Relaxed structures: RaSrS2

In RaSrS2, one S atom in 14 was replaced by P, As or Se. All runs used one cell of 28 atoms, in which the atoms and the lattice relaxed.

RaSrS2 (R-3m), relaxed in r2SCAN (VASP):
{"group": "R-3m", "cell": {"a": 4.465, "c": 22.057}, "sites": [["Ra", "3a", 0, 0, 0], ["S", "6c", 0, 0, 0.2429], ["Sr", "3b", 0, 0, 0.5]]}

RaSrS2 (R-3m), relaxed in PBEsol (VASP):
{"group": "R-3m", "cell": {"a": 4.408, "c": 21.782}, "sites": [["Ra", "3a", 0, 0, 0], ["S", "6c", 0, 0, 0.2431], ["Sr", "3b", 0, 0, 0.5]]}

P substituting for S in RaSrS2 (R-3m), 1 in 14, spin-polarized, relaxed in r2SCAN (VASP):
{"group": "R3", "cell": {"a": 11.88, "c": 21.966}, "sites": [["P", "3a", 0, 0, 0.7585], ["Ra", "3a", 0, 0, 0.9989], ["Ra", "9b", 0.0491, 0.2425, 0.667], ["Ra", "9b", 0.1423, 0.7131, 0.9999], ["S", "3a", 0, 0, 0.243], ["S", "9b", 0.0454, 0.2354, 0.4237], ["S", "9b", 0.0484, 0.2374, 0.9087], ["S", "9b", 0.1431, 0.7114, 0.757], ["S", "9b", 0.1453, 0.716, 0.2438], ["Sr", "3a", 0, 0, 0.5005], ["Sr", "9b", 0.0462, 0.2373, 0.1665], ["Sr", "9b", 0.137, 0.7163, 0.4998]]}

P substituting for S in RaSrS2 (R-3m), 1 in 14, spin-polarized, relaxed in PBEsol (VASP):
{"group": "R3", "cell": {"a": 11.714, "c": 21.711}, "sites": [["P", "3a", 0, 0, 0.2417], ["Ra", "3a", 0, 0, 0.0007], ["Ra", "9b", 0.0468, 0.8091, 0.6666], ["Ra", "9b", 0.1405, 0.4254, 0.9999], ["S", "3a", 0, 0, 0.7568], ["S", "9b", 0.0454, 0.8098, 0.9099], ["S", "9b", 0.0491, 0.8112, 0.4231], ["S", "9b", 0.143, 0.4294, 0.7577], ["S", "9b", 0.1436, 0.4311, 0.2431], ["Sr", "3a", 0, 0, 0.4996], ["Sr", "9b", 0.049, 0.8045, 0.1664], ["Sr", "9b", 0.1425, 0.4291, 0.5003]]}

As substituting for S in RaSrS2 (R-3m), 1 in 14, spin-polarized, relaxed in r2SCAN (VASP):
{"group": "R3", "cell": {"a": 11.9, "c": 21.992}, "sites": [["As", "3a", 0, 0, 0.7587], ["Ra", "3a", 0, 0, 0.9986], ["Ra", "9b", 0.0497, 0.2449, 0.6663], ["Ra", "9b", 0.1421, 0.7124, 0.0001], ["S", "3a", 0, 0, 0.2432], ["S", "9b", 0.0447, 0.2347, 0.4238], ["S", "9b", 0.0495, 0.2377, 0.9085], ["S", "9b", 0.143, 0.7105, 0.7569], ["S", "9b", 0.146, 0.7167, 0.244], ["Sr", "3a", 0, 0, 0.5006], ["Sr", "9b", 0.0456, 0.2367, 0.1664], ["Sr", "9b", 0.1347, 0.7169, 0.5003]]}

As substituting for S in RaSrS2 (R-3m), 1 in 14, spin-polarized, relaxed in PBEsol (VASP):
{"group": "R3", "cell": {"a": 11.732, "c": 21.746}, "sites": [["As", "3a", 0, 0, 0.7584], ["Ra", "3a", 0, 0, 0.9988], ["Ra", "9b", 0.049, 0.2439, 0.6662], ["Ra", "9b", 0.1422, 0.7127, 0.0002], ["S", "3a", 0, 0, 0.2433], ["S", "9b", 0.0452, 0.2352, 0.4237], ["S", "9b", 0.048, 0.2375, 0.9087], ["S", "9b", 0.1432, 0.7112, 0.7567], ["S", "9b", 0.1452, 0.7164, 0.2439], ["Sr", "3a", 0, 0, 0.5006], ["Sr", "9b", 0.046, 0.237, 0.1663], ["Sr", "9b", 0.1353, 0.7165, 0.5007]]}

Se substituting for S in RaSrS2 (R-3m), 1 in 14, relaxed in r2SCAN (VASP):
{"group": "R3", "cell": {"a": 11.845, "c": 22.113}, "sites": [["Ra", "3a", 0, 0, 0.0005], ["Ra", "9b", 0.0465, 0.8091, 0.6664], ["Ra", "9b", 0.1398, 0.4245, 0.0011], ["S", "3a", 0, 0, 0.7569], ["S", "9b", 0.0464, 0.8095, 0.9098], ["S", "9b", 0.0488, 0.8106, 0.4235], ["S", "9b", 0.1428, 0.4295, 0.2427], ["S", "9b", 0.1441, 0.4279, 0.7573], ["Se", "3a", 0, 0, 0.2429], ["Sr", "3a", 0, 0, 0.4998], ["Sr", "9b", 0.0487, 0.806, 0.1658], ["Sr", "9b", 0.1427, 0.4295, 0.5002]]}

Se substituting for S in RaSrS2 (R-3m), 1 in 14, relaxed in PBEsol (VASP):
{"group": "R3", "cell": {"a": 11.694, "c": 21.833}, "sites": [["Ra", "3a", 0, 0, 0.9996], ["Ra", "9b", 0.0487, 0.2423, 0.6656], ["Ra", "9b", 0.1425, 0.7132, 0.0003], ["S", "3a", 0, 0, 0.2432], ["S", "9b", 0.0466, 0.2372, 0.4238], ["S", "9b", 0.0496, 0.2386, 0.9095], ["S", "9b", 0.1428, 0.713, 0.7568], ["S", "9b", 0.1442, 0.7156, 0.2434], ["Se", "3a", 0, 0, 0.757], ["Sr", "3a", 0, 0, 0.5002], ["Sr", "9b", 0.0466, 0.2372, 0.1665], ["Sr", "9b", 0.1393, 0.7155, 0.5009]]}
